Relaxed structures: C2/c LaNbO4(110) on Pmn21 Cu2MgSiSe4(010)

3 cells of LaNbO4(110) on 2 of Cu2MgSiSe4(010), with [1-1-2] along [101]; the film is strained by +3.5% and +0.2% in the plane and −1.4% along its normal. The learned potential PET-MAD placed the film on the substrate, for up to three pairs of terminations. DFT then relaxed up to 6 Å on each side of the interface, with the rest of the substrate held and the rest of the film rigid, and the same atoms of each slab alone.

The interface (32 Cu, 24 La, 16 Mg, 24 Nb, 96 O, 64 Se and 16 Si atoms), relaxed in r2SCAN+rVV10:
272
Lattice="6.4949 7.916 0 -6.4949 7.916 0 0 0 60.48" pbc="T T F"
Se 0.754 1.826 7.451
Se 0.754 6.089 7.452
Se 0.754 9.742 7.451
Se 0.754 14.005 7.452
Cu -3.579 5.93 8.274
Cu 2.916 5.929 8.274
Cu -3.576 9.895 8.27
Cu 2.919 9.895 8.27
Se -2.291 7.913 8.419
Se 4.203 7.913 8.419
Si -6.469 7.916 8.611
Si 0.026 7.916 8.611
Mg 0.155 3.958 8.789
Mg 0.155 11.874 8.789
Se -2.479 3.956 8.896
Se -2.479 11.872 8.896
Se -5.782 7.918 10.819
Mg -3.192 7.915 10.845
Se 0.712 7.918 10.819
Mg 3.303 7.915 10.845
Si -3.2 3.958 11.069
Si -3.2 11.874 11.069
Se 1.009 3.958 11.201
Se 1.009 11.874 11.201
Cu -0.004 1.954 12.017
Cu -0.004 5.962 12.017
Cu -0.004 9.87 12.017
Cu -0.004 13.878 12.017
Se -2.39 5.796 12.154
Se 4.105 5.796 12.154
Se -2.39 10.036 12.154
Se 4.105 10.036 12.154
Se 0.858 1.838 14.288
Se 0.857 6.078 14.288
Se 0.858 9.754 14.288
Se 0.857 13.994 14.288
Cu -3.251 5.912 14.425
Cu 3.244 5.912 14.425
Cu -3.251 9.92 14.425
Cu 3.244 9.92 14.425
Se -2.237 7.916 15.276
Se 4.258 7.916 15.276
Si -6.438 7.916 15.406
Si 0.057 7.916 15.406
Se -2.503 3.958 15.613
Mg 0.078 3.958 15.559
Se -2.503 11.874 15.613
Mg 0.078 11.874 15.559
Se -5.75 7.916 17.591
Mg -3.17 7.916 17.646
Se 0.745 7.916 17.591
Mg 3.325 7.916 17.646
Si -3.191 3.958 17.798
Si -3.191 11.874 17.798
Se 1.01 3.958 17.929
Se 1.01 11.874 17.929
Cu -0.004 1.954 18.779
Cu -0.004 5.962 18.779
Cu -0.004 9.87 18.779
Cu -0.004 13.878 18.779
Se -2.39 5.796 18.916
Se 4.105 5.796 18.916
Se -2.39 10.036 18.916
Se 4.105 10.036 18.916
Se 0.858 1.838 21.051
Se 0.857 6.078 21.051
Se 0.858 9.754 21.051
Se 0.857 13.994 21.051
Cu -3.251 5.912 21.188
Cu 3.244 5.912 21.188
Cu -3.251 9.92 21.188
Cu 3.244 9.92 21.188
Se -2.237 7.916 22.038
Se 4.258 7.916 22.038
Si -6.438 7.916 22.169
Si 0.057 7.916 22.169
Mg 0.078 3.958 22.321
Mg 0.078 11.874 22.321
Se -2.503 3.958 22.376
Se -2.503 11.874 22.376
Se -5.75 7.916 24.354
Mg -3.17 7.916 24.408
Se 0.745 7.916 24.354
Mg 3.325 7.916 24.408
Si -3.191 3.958 24.561
Si -3.191 11.874 24.561
Se 1.01 3.958 24.691
Se 1.01 11.874 24.691
Cu -0.004 1.954 25.542
Cu -0.004 5.962 25.542
Cu -0.004 9.87 25.542
Cu -0.004 13.878 25.542
Se -2.39 5.796 25.679
Se 4.105 5.796 25.679
Se -2.39 10.036 25.679
Se 4.105 10.036 25.679
Se 0.851 1.834 27.804
Se 0.834 13.957 27.814
Cu -3.281 5.924 27.926
Cu 3.183 5.919 27.913
Se 0.815 6.085 27.862
Se 0.8 9.754 27.908
Cu -3.268 9.929 27.933
Cu 3.174 9.891 27.908
Se -2.252 7.918 28.731
Se 4.251 7.91 28.683
Si -6.454 7.894 28.89
Mg -0.055 3.941 29.039
Si 0.024 7.905 29.042
Se -2.46 11.899 29.01
Se -2.642 3.939 29.076
Mg 0.114 11.892 29.263
Mg 3.304 7.855 31.017
Se -5.82 7.825 31.089
Mg -3.234 7.925 31.055
Si -3.176 11.86 31.159
Se 0.698 7.892 31.299
Si 3.219 11.899 31.284
Se 1.008 3.947 31.372
Cu -0.232 1.993 31.658
Se 0.943 12.041 31.712
Se -2.331 5.814 32.232
Se -2.418 10.033 32.279
Se 4.026 10.02 32.317
Se 3.881 5.75 32.452
Cu 0.007 9.895 32.479
Cu 0.116 5.872 32.585
Cu -0.315 14.158 32.717
O 0.277 15.102 34.348
O 0.346 5.028 34.375
O 0.312 9.946 34.442
La 2.359 3.272 34.723
La -4.152 5.71 34.793
La 2.382 8.468 34.778
O -2.051 6.744 35.305
O 4.597 9.245 35.293
O -2.004 12.012 35.289
O -2.656 4 35.367
O 3.772 6.698 35.426
O -2.596 9.443 35.466
Nb 6.125 8.321 35.72
Nb -0.479 5.885 35.811
Nb -0.525 10.98 35.769
O 0.855 1.834 35.904
O 0.759 12.338 36.018
O 0.782 7.249 36.066
O -4.368 7.165 36.626
O 2.174 4.488 36.688
O 2.275 9.73 36.697
Nb -2.882 8.314 36.907
Nb 3.681 10.957 36.941
Nb 3.624 5.672 36.954
O -0.647 4.787 37.33
O 5.873 7.43 37.348
O -0.613 10.081 37.407
O -1.443 2.202 37.931
O -1.492 7.438 37.862
O -1.482 12.741 37.92
O -3.499 4.367 38.062
O 2.991 6.975 38.129
O -3.516 9.596 38.115
La 0.866 2.999 38.245
La 0.874 8.305 38.284
La 0.849 13.55 38.256
La -1.839 5.583 39.465
La 4.66 8.22 39.464
La -1.852 10.853 39.471
O 2.526 4.332 39.575
O -3.968 6.97 39.575
O 2.526 9.609 39.575
O 0.496 1.283 39.995
O 0.496 6.561 39.995
O 0.496 11.838 39.995
O -0.224 3.885 40.304
O -0.225 9.162 40.304
O -0.225 14.44 40.304
Nb 1.88 5.539 40.823
Nb -4.615 8.177 40.823
Nb 1.88 10.816 40.823
O -3.244 4.135 41.039
O 3.251 6.774 41.039
O -3.244 9.413 41.039
O -1.755 6.796 41.607
O 4.74 9.435 41.607
O -1.755 12.074 41.607
Nb -0.383 2.749 41.825
Nb -0.383 8.027 41.825
Nb -0.383 13.304 41.825
O 1.723 4.407 42.347
O -4.771 7.046 42.347
O 1.723 9.684 42.347
O 1 1.732 42.66
O 1 7.01 42.66
O 1 12.287 42.66
O -1.03 3.963 43.067
O -1.03 9.24 43.067
O -1.03 14.518 43.067
La -3.149 5.339 43.167
La 3.346 7.978 43.167
La -3.149 10.616 43.167
La 0.612 5.254 44.404
La -5.883 7.893 44.404
La 0.612 10.531 44.404
O -1.509 6.634 44.497
O 4.986 9.273 44.497
O -1.509 11.911 44.497
O 2.955 6.224 44.917
O -3.539 8.863 44.917
O 2.955 11.502 44.917
O 2.235 3.549 45.226
O -4.26 6.187 45.226
O 2.235 8.826 45.226
Nb -2.155 7.841 45.746
Nb 4.34 10.48 45.746
Nb -2.155 13.118 45.746
O -0.785 3.799 45.961
O -0.785 9.076 45.961
O -0.785 14.354 45.961
O 0.704 1.183 46.529
O 0.704 6.46 46.529
O 0.704 11.737 46.529
Nb 2.076 7.69 46.747
Nb -4.419 10.329 46.747
Nb 2.076 12.968 46.747
O -2.312 6.709 47.269
O 4.183 9.348 47.269
O -2.312 11.987 47.269
O -3.035 4.035 47.582
O 3.46 6.673 47.582
O -3.035 9.312 47.582
O 1.43 3.627 47.989
O -5.065 6.265 47.989
O 1.43 8.904 47.989
La -0.69 5.003 48.09
La 5.805 7.641 48.09
La -0.69 10.28 48.09
La 3.111 4.948 49.307
La -3.384 7.586 49.307
La 3.111 10.225 49.307
O 0.957 6.257 49.432
O -5.538 8.895 49.432
O 0.957 11.534 49.432
O -1.09 3.172 49.713
O -1.09 8.449 49.713
O -1.09 13.726 49.713
O -1.874 5.837 50.244
O 4.621 8.475 50.244
O -1.874 11.114 50.244
Nb 0.326 2.276 50.595
Nb 0.326 7.553 50.595
Nb 0.326 12.83 50.595
O 1.645 3.602 50.821
O -4.85 6.241 50.821
O 1.645 8.879 50.821
O 3.116 6.051 51.527
O -3.379 8.69 51.527
O 3.116 11.328 51.527
Nb -2.185 4.85 51.829
Nb 4.31 7.489 51.829
Nb -2.185 10.128 51.829
O 0.288 1.427 52.22
O 0.288 6.704 52.22
O 0.288 11.981 52.22
O -0.642 4.095 52.513
O -0.642 9.372 52.513
O -0.642 14.649 52.513
La 1.562 4.785 52.768
La -4.933 7.424 52.768
La 1.562 10.063 52.768
O -3.066 5.867 53.068
O 3.429 8.506 53.068
O -3.066 11.144 53.068

The strained slab of C2/c LaNbO4(110) alone (24 La, 24 Nb and 96 O atoms), relaxed in r2SCAN+rVV10:
144
Lattice="6.4949 7.916 0 -6.4949 7.916 0 0 0 32" pbc="T T F"
O 0.425 4.71 6.709
O 0.424 9.988 6.71
O 0.424 15.265 6.71
La 2.337 3.175 7.029
La -4.157 5.814 7.029
La 2.337 8.453 7.029
O -1.953 6.54 7.32
O 4.541 9.18 7.321
O -1.954 11.817 7.321
O -2.817 3.911 7.541
O 3.679 6.55 7.542
O -2.816 9.188 7.541
Nb -0.419 5.722 7.977
Nb 6.075 8.361 7.977
Nb -0.42 10.999 7.977
O 0.815 1.851 8.259
O 0.815 7.128 8.259
O 0.815 12.406 8.259
O 2.251 4.407 8.958
O -4.242 7.045 8.959
O 2.252 9.684 8.959
Nb 3.642 5.67 9.157
Nb -2.852 8.309 9.157
Nb 3.643 10.947 9.157
O -0.73 4.672 9.529
O 5.766 7.311 9.53
O -0.729 9.949 9.529
O -1.462 2.07 10.032
O -1.461 7.347 10.032
O -1.462 12.624 10.032
O -3.512 4.31 10.329
O 2.983 6.948 10.33
O -3.512 9.587 10.329
La 0.831 2.982 10.482
La 0.831 8.259 10.482
La 0.831 13.536 10.482
La -1.866 5.565 11.677
La 4.629 8.204 11.677
La -1.866 10.843 11.677
O 2.498 4.309 11.794
O -3.997 6.947 11.794
O 2.498 9.586 11.794
O 0.468 1.26 12.214
O 0.468 6.538 12.214
O 0.468 11.815 12.214
O -0.253 3.862 12.523
O -0.253 9.139 12.523
O -0.253 14.417 12.523
Nb 1.852 5.516 13.043
Nb -4.643 8.154 13.043
Nb 1.852 10.793 13.043
O -3.272 4.112 13.259
O 3.223 6.751 13.259
O -3.272 9.39 13.259
O -1.783 6.773 13.827
O 4.712 9.412 13.827
O -1.783 12.051 13.827
Nb -0.411 2.726 14.045
Nb -0.411 8.004 14.045
Nb -0.411 13.281 14.045
O 1.695 4.384 14.566
O -4.799 7.023 14.566
O 1.695 9.661 14.566
O 0.972 1.709 14.879
O 0.972 6.987 14.879
O 0.972 12.264 14.879
O -1.058 3.94 15.287
O -1.058 9.217 15.287
O -1.058 14.495 15.287
La -3.177 5.316 15.387
La 3.317 7.955 15.387
La -3.177 10.593 15.387
La 0.584 5.231 16.624
La -5.911 7.87 16.624
La 0.584 10.508 16.624
O -1.537 6.611 16.716
O 4.958 9.249 16.716
O -1.537 11.888 16.716
O 2.927 6.201 17.136
O -3.568 8.84 17.136
O 2.927 11.479 17.136
O 2.207 3.526 17.445
O -4.288 6.164 17.445
O 2.207 8.803 17.445
Nb -2.183 7.818 17.965
Nb 4.311 10.457 17.965
Nb -2.183 13.095 17.965
O -0.813 3.776 18.181
O -0.813 9.053 18.181
O -0.813 14.331 18.181
O 0.676 1.16 18.749
O 0.676 6.437 18.749
O 0.676 11.714 18.749
Nb 2.048 7.667 18.967
Nb -4.447 10.306 18.967
Nb 2.048 12.945 18.967
O -2.34 6.686 19.488
O 4.155 9.325 19.488
O -2.34 11.963 19.488
O -3.063 4.012 19.801
O 3.432 6.65 19.801
O -3.063 9.289 19.801
O 1.402 3.604 20.209
O -5.093 6.242 20.209
O 1.402 8.881 20.209
La -0.718 4.98 20.309
La 5.777 7.618 20.309
La -0.718 10.257 20.309
La 3.083 4.925 21.526
La -3.412 7.563 21.526
La 3.083 10.202 21.526
O 0.928 6.234 21.652
O -5.566 8.872 21.652
O 0.929 11.511 21.652
O -1.118 3.149 21.932
O -1.118 8.426 21.932
O -1.118 13.703 21.932
O -1.902 5.814 22.464
O 4.593 8.452 22.464
O -1.902 11.091 22.464
Nb 0.298 2.253 22.814
Nb 0.298 7.53 22.814
Nb 0.298 12.807 22.814
O 1.617 3.579 23.041
O -4.878 6.218 23.041
O 1.617 8.856 23.041
O 3.088 6.028 23.747
O -3.407 8.667 23.747
O 3.088 11.305 23.747
Nb -2.213 4.827 24.048
Nb 4.282 7.466 24.048
Nb -2.213 10.105 24.048
O 0.26 1.404 24.44
O 0.259 6.681 24.44
O 0.26 11.958 24.44
O -0.67 4.072 24.732
O -0.67 9.349 24.732
O -0.67 14.626 24.732
La 1.534 4.762 24.988
La -4.961 7.401 24.988
La 1.534 10.04 24.988
O -3.094 5.844 25.288
O 3.401 8.483 25.288
O -3.094 11.121 25.288
